Relaxed structures from a DFT study of a regular Ga-O bond near the interface of amorphous HfO2 on amorphous InGa3Zn2O8

They can include metastable forms and reference structures, such as a clean host or a free molecule. Learned potentials proposed many of the starting structures, and made any amorphous part.

A reaction's end (Ga30H2Hf40In10O161Zn20), relaxed in r2SCAN:
263
Lattice="11 0 0 0 11 0 0 0 25.96" pbc="T T T"
Ga 0.856 4.839 0.189
O 0.618 1.317 0.364
Ga 1.805 9.338 0.539
O 4.508 5.729 0.718
O 4.272 10.976 0.653
O 0.554 8.011 0.792
O 10.253 5.816 0.946
O 3.446 8.445 0.901
Zn 4.753 1.876 0.982
In 9.72 2.427 1.079
O 7.667 9.961 1.322
Zn 7.261 0.846 1.714
O 1.819 5.494 1.675
O 7.165 5.85 1.696
Zn 7.068 7.955 1.778
In 9.764 9.817 1.814
O 1.017 10.343 1.917
Ga 1.38 1.276 2.122
O 6.208 2.598 2.126
Zn 5.708 4.554 2.081
Ga 4.488 9.76 2.087
O 3.138 2.007 2.17
Ga 0.487 6.756 2.265
O 9.03 7.78 2.302
O 0.573 3.02 2.365
In 3.45 6.758 2.442
O 9.331 0.852 2.458
O 8.867 3.699 2.54
Ga 8.879 5.58 2.51
Zn 2.615 3.825 2.677
O 5.219 8.062 2.844
O 5.738 0.044 2.99
O 1.683 7.838 3.156
O 4.227 4.893 3.354
O 3.317 10.136 3.464
Zn 7.549 2.811 3.623
O 10.566 5.774 3.551
Zn 4.012 0.984 3.701
Ga 1.474 9.646 3.72
Ga 0.151 4.047 3.878
O 10.289 9.629 3.963
O 1.156 0.732 4.051
O 8.14 6.045 4.251
In 10.068 0.766 4.502
O 1.887 4.259 4.534
In 9.04 7.94 4.46
Ga 6.709 10.633 4.477
Ga 5.428 7.86 4.698
O 7.081 8.87 4.679
O 7.983 0.982 4.884
O 3.461 6.899 4.857
O 10.222 2.923 5
O 6.558 3.532 5.063
Ga 3.446 5.046 5.132
O 3.655 1.912 5.284
Ga 7.186 5.16 5.503
O 1.606 9.328 5.589
O 5.878 6.414 5.704
O 5.864 0.214 6.008
In 1.885 1.156 6.033
Ga 2.749 8.029 6.108
Zn 5.034 2.868 6.157
O 4.567 8.679 6.33
O 9.705 7.894 6.423
O 10.81 0.283 6.559
Ga 7.46 1.135 6.729
Zn 0.018 9.269 6.722
Ga 10.435 3.354 6.772
O 4.046 4.506 6.794
O 10.575 5.128 7.132
Ga 4.742 10.351 7.148
O 7.96 5.134 7.195
O 1.043 2.613 7.295
Zn 5.659 7.223 7.393
O 3.028 10.964 7.427
O 9.065 2.273 7.52
Ga 9.148 6.533 7.526
O 6.301 2.314 7.564
O 1.988 7.443 7.679
O 8.292 10.735 7.671
Ga 9.896 0.573 8.211
Zn 0.898 5.858 8.22
O 7.396 7.574 8.26
In 7.717 3.604 8.653
Ga 4.176 4.66 8.705
O 0.36 9.78 8.703
O 5.777 10.252 8.661
O 4.479 6.66 8.826
Ga 7.474 9.385 8.775
Ga 2.169 10.304 8.934
Zn 1.736 2.646 9.006
O 3.739 2.878 9.117
O 10.148 6.826 9.109
Zn 5.443 1.663 9.193
O 5.981 4.636 9.441
Ga 2.798 7.388 9.418
O 2.328 5.455 9.546
O 3.448 9.155 9.604
O 1.941 0.782 9.954
O 9.914 1.074 10.022
O 8.892 9.57 10
O 7.154 2.136 10.123
In 6.197 6.623 10.148
Ga 10.633 8.638 10.08
O 9.123 4.077 10.237
O 6.507 8.71 10.539
O 1.333 7.819 10.595
Ga 4.932 9.877 10.594
O 4.821 0.706 10.7
Ga 9.574 5.861 10.654
O 1.182 3.136 10.777
Ga 8.303 0.998 10.992
Zn 0.479 0.482 11.125
In 3.304 2.004 11.19
Ga 1.861 4.834 11.363
O 7.768 5.846 11.418
O 9.573 7.673 11.411
Zn 7.352 3.66 11.571
O 3.546 4.046 11.648
O 0.014 5.33 11.719
Ga 8.048 8.961 11.655
O 5 6.681 11.872
O 0.223 9.685 11.906
In 10.314 3.164 11.98
H 7.709 6.453 12.208
O 7.739 10.723 12.238
H 10.024 7.577 12.36
O 4.642 9.455 12.36
O 8.369 2.16 12.489
Ga 4.715 5.049 12.547
Ga 1.279 8.108 12.479
O 0.021 1.342 12.829
O 2.15 6.354 12.834
O 2.877 0.978 12.946
O 6.183 4.06 12.999
O 7.647 7.903 13.147
Zn 5.708 8.068 13.144
O 1.354 3.743 13.379
O 10.716 7.487 13.515
Zn 10.457 10.461 13.483
Zn 3.557 10.266 13.618
O 9.75 4.224 13.803
Hf 0.33 5.511 13.881
O 2.218 8.667 14.044
Hf 7.45 0.87 14.102
Hf 1.602 1.954 14.113
O 4.303 5.25 14.398
Zn 8.953 7.452 14.578
O 5.764 2.037 14.749
Hf 3.234 6.954 14.72
O 8.967 10.711 14.711
O 4.989 7.96 14.947
Hf 5.753 4.034 15.055
O 0.585 10.83 15.075
O 8.504 2.166 15.342
O 6.185 10.63 15.269
O 1.703 5.709 15.388
O 3.069 2.459 15.52
O 3.368 10.583 15.528
O 7.345 5.096 15.575
O 10.096 5.988 15.607
O 0.433 2.217 15.773
Hf 9.156 4.126 15.799
Hf 9.975 0.873 16.113
Hf 4.624 1.013 16.134
O 7.979 7.989 16.112
Hf 1.625 9.487 16.149
Hf 6.173 8.899 16.44
O 2.757 7.709 16.605
O 0.031 8.147 16.706
O 10.974 4.153 17.048
O 5.436 3.957 17.051
Hf 0.706 6.242 17.091
Hf 1.849 3.017 17.161
O 5.499 7.193 17.549
O 10.11 10.411 17.509
O 5.966 1.211 17.632
O 8.449 4.283 17.705
Hf 9.154 8.522 17.743
Hf 6.849 5.624 17.819
O 3.513 1.896 17.907
O 9.535 1.854 17.887
O 4.949 9.724 17.944
O 7.496 9.698 17.936
O 2.159 10.149 17.885
O 2.201 4.852 18.021
Hf 3.709 8.084 18.45
O 1.055 1.82 18.573
O 8.255 6.862 18.65
Hf 5.289 2.851 18.819
Hf 10.066 3.666 18.893
O 10.762 5.786 18.902
O 1.67 7.53 18.977
Hf 6.415 10.948 19.242
Hf 10.071 0.439 19.265
Hf 2.677 0.527 19.33
O 6.083 4.78 19.44
O 10.147 8.457 19.543
O 3.851 6.468 19.689
O 6.929 2.102 19.806
Hf 1.789 5.638 19.928
O 4.633 0.942 20.006
O 3.251 9.43 20.096
O 8.368 10.823 20.138
O 8.849 4.542 20.243
O 0.779 10.802 20.174
O 0.728 3.926 20.325
O 4.186 3.452 20.436
Hf 9.471 6.513 20.436
O 9.853 2.108 20.468
Hf 0.979 8.787 20.517
O 6.144 9.755 20.953
O 2.358 1.628 21.14
Hf 4.746 5.324 21.197
Hf 7.634 3.261 21.288
O 0.416 6.805 21.262
O 8.057 7.693 21.304
Hf 0.553 2.319 21.538
O 2.66 5.596 21.753
Hf 8.114 9.633 21.817
Hf 4.367 9.048 21.869
O 10.277 9.487 21.932
Hf 4.21 2.015 22.005
O 6.646 4.898 21.989
O 5.304 7.186 22.019
O 2.281 8.443 22.159
O 9.151 5.715 22.448
O 6.23 2.14 22.497
O 4.211 10.965 22.517
O 8.703 2.821 22.949
O 4.243 3.974 22.905
Hf 7.249 6.674 22.937
O 0.469 3.494 23.133
Hf 1.623 6.762 23.081
O 0.426 0.941 23.223
O 7.23 8.696 23.5
O 8.675 10.765 23.498
Hf 10.667 10.156 23.748
Hf 9.637 4.4 23.889
O 3.161 1.715 24.023
O 0.298 8.194 23.954
O 4.283 8.922 24.011
Hf 7.097 2.191 24.401
O 3.1 6.36 24.401
O 0.31 5.789 24.519
O 5.795 5.957 24.454
Hf 3.911 10.858 24.553
O 6.057 0.302 24.674
Hf 1.259 2.182 24.662
O 8.488 6.514 24.715
Hf 4.135 4.476 24.795
O 1.907 10.273 24.936
O 8.023 3.905 25.082
Hf 7.49 9.964 25.155
Hf 4.638 7.449 25.348
O 5.413 2.992 25.397
Hf 10.178 7.353 25.399
O 10.665 3.488 25.522
O 2.324 3.818 25.477
O 9.598 9.408 25.52
Zn 7.182 5.466 25.802
O 8.196 1.251 25.874
O 6.294 8.375 25.954

A reaction's end (Ga30H2Hf40In10O161Zn20), relaxed in HSE06:
263
Lattice="11 0 0 0 11 0 0 0 25.96" pbc="T T T"
Ga 0.852 4.876 0.141
O 0.604 1.319 0.334
Ga 1.809 9.337 0.535
O 4.306 10.991 0.648
O 4.503 5.772 0.688
O 0.601 7.98 0.757
O 10.237 5.843 0.921
O 3.466 8.476 0.9
Zn 4.736 1.899 0.974
In 9.695 2.464 1.074
O 7.669 9.988 1.31
O 1.803 5.522 1.63
Zn 7.263 0.874 1.719
O 7.171 5.872 1.661
Zn 7.064 7.985 1.779
In 9.741 9.844 1.826
O 0.98 10.339 1.9
Zn 5.702 4.585 2.013
Ga 1.349 1.276 2.091
O 3.102 2.017 2.146
O 6.187 2.625 2.143
Ga 4.505 9.79 2.098
Ga 0.471 6.761 2.247
O 0.516 3.002 2.337
O 9.033 7.817 2.306
In 3.449 6.808 2.392
O 9.323 0.875 2.454
Ga 8.853 5.608 2.506
O 8.851 3.72 2.582
Zn 2.552 3.847 2.568
O 5.244 8.097 2.856
O 5.74 0.068 2.999
O 1.661 7.85 3.137
O 4.195 4.907 3.241
O 3.296 10.193 3.428
O 10.525 5.786 3.525
Zn 4.013 1.042 3.691
Zn 7.456 2.905 3.669
Ga 1.471 9.666 3.687
Ga 0.083 4.044 3.83
O 1.122 0.74 4.033
O 10.247 9.659 3.981
O 8.082 6.11 4.232
O 1.827 4.321 4.402
In 10.029 0.802 4.486
In 9.022 7.966 4.461
Ga 6.697 10.647 4.485
O 3.534 6.954 4.735
Ga 5.463 7.831 4.729
O 7.082 8.888 4.701
O 7.955 0.998 4.909
Ga 3.409 5.082 4.946
O 10.24 2.935 5.025
O 6.513 3.658 5.136
O 3.656 1.96 5.289
O 1.613 9.329 5.545
Ga 7.251 5.248 5.586
O 5.876 6.421 5.824
O 5.832 0.23 5.993
In 1.877 1.185 5.972
Ga 2.767 8.034 6.015
Zn 4.91 3.046 6.254
O 4.545 8.683 6.326
O 9.801 7.82 6.382
O 10.747 0.288 6.522
Zn 10.995 9.305 6.612
Ga 7.389 1.158 6.739
O 3.638 4.62 6.692
Ga 10.438 3.324 6.808
O 10.988 5.05 7.126
Ga 4.677 10.37 7.097
O 8.265 5.153 7.157
O 1.054 2.558 7.311
Ga 9.695 6.348 7.448
O 2.96 10.986 7.371
O 9.041 2.245 7.479
O 6.273 2.403 7.542
Zn 1.895 5.219 7.494
Zn 5.41 7.145 7.516
O 2.116 7.251 7.533
O 8.199 10.755 7.779
Ga 9.844 0.577 8.163
O 7.071 7.668 8.381
In 7.725 3.655 8.621
O 0.319 9.767 8.615
O 5.658 10.434 8.628
Ga 7.306 9.431 8.828
Ga 2.113 10.308 8.869
Zn 1.771 2.592 9.013
O 3.791 2.892 9.133
O 4.467 6.587 9.118
Zn 5.457 1.558 9.167
O 9.989 6.927 9.202
Ga 2.667 7.314 9.357
Ga 4.222 4.679 9.511
O 3.353 9.113 9.505
O 2.294 5.408 9.567
O 6.137 4.681 9.711
O 9.45 3.931 9.801
Ga 10.61 8.626 9.948
O 1.92 0.732 9.969
O 9.874 0.943 10
O 7.084 2.234 10.069
O 8.851 9.275 10.124
In 6.456 6.761 10.23
Ga 9.665 5.608 10.444
O 1.22 7.839 10.548
O 6.382 8.983 10.583
Ga 4.717 9.902 10.613
O 4.755 0.717 10.744
O 1.34 3.112 10.812
Ga 8.324 1.305 10.959
Zn 0.447 0.423 11.128
In 3.301 2.061 11.185
O 8.051 5.818 11.312
O 3.752 4.267 11.398
Ga 1.884 4.889 11.422
Zn 7.173 3.835 11.55
O 10.97 5.255 11.703
Ga 7.869 9.37 11.684
O 0.006 9.633 11.85
In 10.467 3.148 11.987
O 5.351 6.673 11.982
O 7.616 0.122 12.199
O 8.508 2.537 12.326
O 4.349 9.389 12.34
Ga 1.096 8.101 12.454
Ga 4.835 5.096 12.62
H 8.126 5.838 12.721
O 2.126 6.449 12.734
O 0.208 1.341 12.864
O 3.031 1.213 13.03
O 6.023 3.819 13.146
Zn 5.7 8.229 13.123
O 7.642 8.413 13.144
O 1.633 3.93 13.219
O 10.619 7.399 13.386
Zn 10.412 10.505 13.475
Zn 3.378 10.35 13.596
O 8.166 5.752 13.769
Hf 0.326 5.543 13.881
O 10.187 3.9 14.013
O 2.073 8.714 14.024
Hf 1.756 2.213 14.13
H 7.261 5.742 14.124
Hf 7.335 0.959 14.172
O 4.202 5.342 14.331
Zn 8.964 7.639 14.374
Hf 3.183 7.064 14.645
O 8.868 10.841 14.653
O 4.988 7.977 14.91
O 5.634 1.893 14.995
O 0.292 10.563 15.159
O 8.46 2.236 15.326
Hf 5.168 3.822 15.259
O 1.707 5.806 15.321
O 6.221 10.532 15.258
O 3.141 2.969 15.519
Hf 8.826 4.301 15.526
O 3.093 10.794 15.457
O 10.118 5.907 15.62
O 6.869 4.98 15.697
O 0.721 1.942 15.846
Hf 9.966 0.913 16.077
O 8.079 7.979 16.053
Hf 1.539 9.458 16.187
Hf 4.724 0.574 16.353
Hf 6.236 8.755 16.394
O 2.77 7.758 16.558
O 0.012 8.08 16.796
O 0.087 4.035 17.034
Hf 0.653 6.132 17.038
Hf 1.906 2.993 17.232
O 5.221 3.964 17.25
O 8.492 4.349 17.527
O 4.81 9.788 17.526
O 9.984 10.427 17.509
O 5.518 7.201 17.58
O 6.082 1.177 17.74
Hf 6.783 5.539 17.838
Hf 9.14 8.494 17.758
O 3.538 1.733 17.864
O 9.569 1.861 17.866
O 2.142 10.082 17.936
O 2.215 4.883 18.004
O 7.397 9.592 18.01
Hf 3.681 8.101 18.413
O 8.216 6.826 18.636
O 1.085 1.744 18.66
Hf 10.063 3.666 18.787
Hf 5.288 2.768 18.898
O 10.766 5.784 18.873
O 1.712 7.56 19.038
Hf 10.189 0.478 19.232
Hf 6.585 0.001 19.35
Hf 2.708 0.466 19.365
O 6.142 4.67 19.515
O 3.876 6.435 19.64
O 10.117 8.412 19.565
O 6.99 2.076 19.883
Hf 1.806 5.654 19.897
O 4.686 0.943 20.031
O 3.494 9.441 20.026
O 8.826 4.521 20.133
O 0.828 10.738 20.201
O 8.489 10.819 20.154
O 0.747 3.934 20.265
O 9.897 2.117 20.445
O 4.152 3.44 20.449
Hf 9.447 6.47 20.39
Hf 0.9 8.744 20.538
O 6.24 9.799 21.007
O 2.379 1.599 21.153
Hf 4.736 5.323 21.178
Hf 7.646 3.328 21.299
O 0.394 6.774 21.275
O 8.102 7.69 21.322
Hf 0.587 2.361 21.497
O 2.671 5.613 21.729
Hf 8.196 9.627 21.845
Hf 4.431 9.065 21.851
Hf 4.213 2.021 22.031
O 6.613 4.917 22.018
O 5.327 7.199 21.989
O 10.323 9.47 21.97
O 2.32 8.443 22.081
O 9.103 5.623 22.373
O 6.221 2.186 22.516
O 4.232 10.973 22.526
O 4.221 3.987 22.905
Hf 7.255 6.68 22.909
O 8.683 2.833 22.962
O 0.46 3.503 23.116
Hf 1.652 6.787 23.053
O 0.451 0.959 23.214
O 7.274 8.704 23.505
O 8.73 10.761 23.523
Hf 10.723 10.18 23.775
Hf 9.635 4.413 23.88
O 3.167 1.717 24.036
O 0.356 8.217 23.963
O 4.293 8.935 24
Hf 7.09 2.224 24.404
O 5.808 5.985 24.447
O 3.119 6.382 24.382
O 0.317 5.806 24.48
Hf 1.255 2.206 24.647
O 8.545 6.491 24.644
Hf 3.927 10.866 24.552
O 6.08 0.319 24.665
Hf 4.132 4.509 24.78
O 1.923 10.28 24.943
O 8.04 3.914 25.1
Hf 7.514 9.985 25.148
Hf 4.662 7.473 25.332
O 5.409 3.031 25.41
Hf 10.203 7.372 25.378
O 10.671 3.507 25.52
O 2.325 3.841 25.462
O 9.629 9.411 25.537
Zn 7.221 5.508 25.764
O 8.191 1.289 25.887
O 6.321 8.387 25.939

A reaction's end (Ga30H2Hf40In10O161Zn20), relaxed in HSE06:
263
Lattice="11 0 0 0 11 0 0 0 25.96" pbc="T T T"
Ga 0.8 4.867 0.179
O 0.573 1.341 0.385
Ga 1.776 9.333 0.557
O 4.473 5.762 0.681
O 0.583 7.961 0.747
O 4.263 10.99 0.66
O 3.438 8.471 0.907
Zn 4.701 1.898 0.991
O 10.193 5.828 0.956
In 9.67 2.477 1.117
O 7.634 9.998 1.309
O 1.775 5.528 1.644
Zn 7.229 0.884 1.704
O 7.161 5.881 1.66
Zn 7.062 7.988 1.781
In 9.721 9.882 1.831
O 0.953 10.344 1.911
Zn 5.713 4.58 2.024
Ga 1.328 1.301 2.127
O 6.169 2.62 2.134
Ga 4.487 9.789 2.103
O 3.08 2.032 2.153
Ga 0.442 6.769 2.266
O 9.056 7.861 2.275
O 0.49 3.032 2.403
In 3.426 6.812 2.401
O 9.299 0.889 2.468
Ga 8.842 5.581 2.514
O 8.797 3.709 2.606
Zn 2.539 3.862 2.583
O 5.244 8.108 2.836
O 5.712 0.082 2.997
O 1.637 7.86 3.14
O 4.209 4.912 3.222
O 3.277 10.188 3.431
O 10.505 5.788 3.55
Zn 3.98 1.032 3.699
Zn 7.422 2.867 3.683
Ga 1.443 9.68 3.703
Ga 0.121 4.08 3.938
O 1.134 0.769 4.037
O 10.252 9.705 3.991
O 8.041 6.173 4.179
O 1.88 4.355 4.426
In 9.03 8.002 4.437
In 10.044 0.867 4.5
Ga 6.697 10.677 4.468
O 3.566 6.961 4.697
Ga 5.484 7.855 4.702
O 7.088 8.922 4.669
O 7.956 1.034 4.882
Ga 3.489 5.087 4.945
O 10.335 2.951 5.146
O 6.495 3.699 5.11
O 3.653 2.021 5.257
Ga 7.25 5.287 5.542
O 1.617 9.304 5.544
O 5.878 6.457 5.819
O 5.846 0.272 5.981
In 1.853 1.342 5.973
Ga 2.796 8.033 5.976
Zn 4.945 3.041 6.237
O 4.565 8.713 6.296
O 9.762 7.887 6.362
O 10.847 0.316 6.499
Zn 0.015 9.307 6.61
Ga 7.422 1.169 6.729
O 3.716 4.615 6.689
O 0.067 5.189 6.883
Ga 10.421 3.458 6.983
O 8.278 5.196 7.079
Ga 4.684 10.399 7.072
O 2.985 0.082 7.308
O 9.029 2.214 7.407
O 1.088 2.681 7.405
Zn 1.937 5.186 7.407
Ga 9.736 6.381 7.389
O 6.296 2.424 7.535
O 2.223 7.196 7.484
Zn 5.446 7.22 7.503
O 8.259 10.752 7.739
Ga 9.905 0.605 8.077
O 7.12 7.718 8.361
In 7.765 3.653 8.556
O 0.394 9.719 8.6
O 5.705 10.441 8.591
Ga 2.146 10.336 8.772
Ga 7.395 9.472 8.851
Zn 1.888 2.584 9.071
O 9.737 4.13 9.092
O 10.136 6.987 9.127
Zn 5.595 1.482 9.172
O 3.949 2.906 9.222
O 4.587 6.588 9.17
Ga 2.718 7.317 9.291
O 3.421 9.108 9.272
Ga 4.342 4.7 9.537
O 2.397 5.385 9.503
O 10.168 0.974 9.85
O 6.309 4.694 9.823
O 2.092 0.72 9.959
O 7.269 2.095 9.985
Ga 10.656 8.652 9.991
Ga 9.993 5.507 10.219
In 6.563 6.833 10.189
O 8.848 9.302 10.171
O 1.328 7.757 10.541
Ga 4.683 9.882 10.506
O 6.383 9.012 10.596
O 4.907 0.669 10.781
Ga 8.674 1.361 10.854
O 1.603 3.139 10.913
Zn 0.609 0.335 11.085
O 8.365 5.907 11.117
In 3.485 2.061 11.207
O 3.906 4.449 11.443
Ga 2.04 4.984 11.353
Zn 7.265 3.824 11.497
O 0.146 5.228 11.629
O 8.925 2.938 11.709
Ga 7.8 9.505 11.804
O 0.133 9.561 11.793
H 8.553 6.522 11.859
O 3.817 9.207 12.029
In 10.833 3.112 12.21
O 5.781 6.802 12.154
O 8.564 0.186 12.296
Ga 1.261 8.087 12.434
Ga 5.016 5.253 12.656
O 2.234 6.362 12.802
O 8.209 7.924 12.845
O 0.383 1.202 12.855
H 7.358 7.457 12.925
O 3.255 1.19 13.022
O 6.464 10.068 13.05
O 6.195 3.916 13.069
Zn 5.32 8.507 13.067
Zn 10.264 10.544 13.344
O 10.79 7.39 13.44
O 1.536 3.723 13.49
Zn 3.324 10.295 13.496
O 9.955 4.119 13.902
Hf 0.37 5.525 13.903
O 2.14 8.635 14.109
Hf 1.89 1.929 14.243
Hf 7.172 0.464 14.289
O 4.33 5.303 14.382
Zn 9.255 7.653 14.646
Hf 3.212 6.983 14.761
O 5.735 1.897 14.887
O 4.956 8.006 14.899
O 8.74 10.508 14.949
O 0.251 10.517 15.032
Hf 5.557 3.879 15.138
O 8.585 2.09 15.236
O 1.704 5.734 15.413
O 3.01 10.886 15.358
O 3.263 2.681 15.605
O 7.201 4.923 15.59
O 10.071 5.939 15.607
O 5.926 10.529 15.582
Hf 9.05 4.059 15.731
O 0.677 1.881 15.871
Hf 9.921 0.774 16.097
O 7.982 7.93 16.061
Hf 1.506 9.457 16.137
Hf 4.523 0.946 16.251
Hf 6.146 8.72 16.537
O 2.757 7.771 16.613
O 10.971 8.067 16.719
O 10.931 4.014 16.974
O 5.388 3.888 17.143
Hf 0.595 6.132 17.084
Hf 1.82 2.967 17.241
O 5.439 7.058 17.529
O 10.038 10.342 17.559
O 5.893 1.151 17.721
O 8.435 4.22 17.683
Hf 6.807 5.484 17.845
Hf 9.105 8.46 17.764
O 2.122 10.193 17.837
O 3.437 1.814 17.95
O 9.512 1.784 17.878
O 2.101 4.828 18.035
O 4.898 9.608 18.021
O 7.425 9.578 17.986
Hf 3.625 8.029 18.488
O 8.187 6.791 18.642
O 0.997 1.855 18.698
Hf 5.233 2.775 18.905
Hf 10.032 3.593 18.878
O 10.696 5.712 18.886
O 1.61 7.503 19.002
Hf 10.008 0.404 19.283
Hf 6.347 10.868 19.279
Hf 2.595 0.473 19.382
O 6.063 4.68 19.5
O 10.084 8.373 19.557
O 3.788 6.396 19.688
O 6.868 2.039 19.872
O 4.56 0.903 20.048
Hf 1.72 5.615 19.951
O 3.168 9.396 20.111
O 8.306 10.767 20.136
O 8.799 4.479 20.216
O 0.717 10.74 20.163
O 0.651 3.925 20.366
Hf 9.401 6.453 20.426
O 9.8 2.068 20.481
O 4.099 3.424 20.47
Hf 0.899 8.741 20.545
O 6.087 9.729 21.001
O 2.287 1.59 21.191
Hf 4.675 5.296 21.232
Hf 7.563 3.263 21.302
O 0.351 6.764 21.269
O 8.015 7.667 21.302
Hf 0.491 2.312 21.554
O 2.598 5.59 21.77
Hf 8.074 9.602 21.832
Hf 4.301 9.038 21.895
O 10.23 9.475 21.934
Hf 4.14 1.998 22.045
O 6.575 4.895 22.012
O 5.235 7.177 22.012
O 2.215 8.424 22.173
O 9.073 5.665 22.417
O 6.155 2.157 22.529
O 4.149 10.956 22.543
O 4.174 3.975 22.924
Hf 7.198 6.665 22.925
O 8.627 2.826 22.965
Hf 1.566 6.751 23.101
O 0.401 3.483 23.154
O 0.374 0.939 23.252
O 7.196 8.682 23.504
O 8.642 10.739 23.504
Hf 10.625 10.149 23.755
Hf 9.578 4.406 23.899
O 0.237 8.189 23.954
O 4.237 8.93 24.015
O 3.109 1.712 24.051
Hf 7.04 2.214 24.419
O 5.755 5.974 24.44
O 3.058 6.376 24.403
O 0.249 5.794 24.522
Hf 3.866 10.862 24.577
O 6.027 0.311 24.679
Hf 1.201 2.194 24.68
O 8.479 6.501 24.672
Hf 4.077 4.5 24.807
O 1.878 10.273 24.962
O 7.975 3.918 25.095
Hf 7.456 9.974 25.154
Hf 4.619 7.464 25.343
O 5.358 3.022 25.417
Hf 10.133 7.373 25.422
O 10.612 3.503 25.544
O 2.269 3.833 25.482
O 9.574 9.419 25.535
Zn 7.159 5.506 25.771
O 8.162 1.293 25.883
O 6.279 8.38 25.946
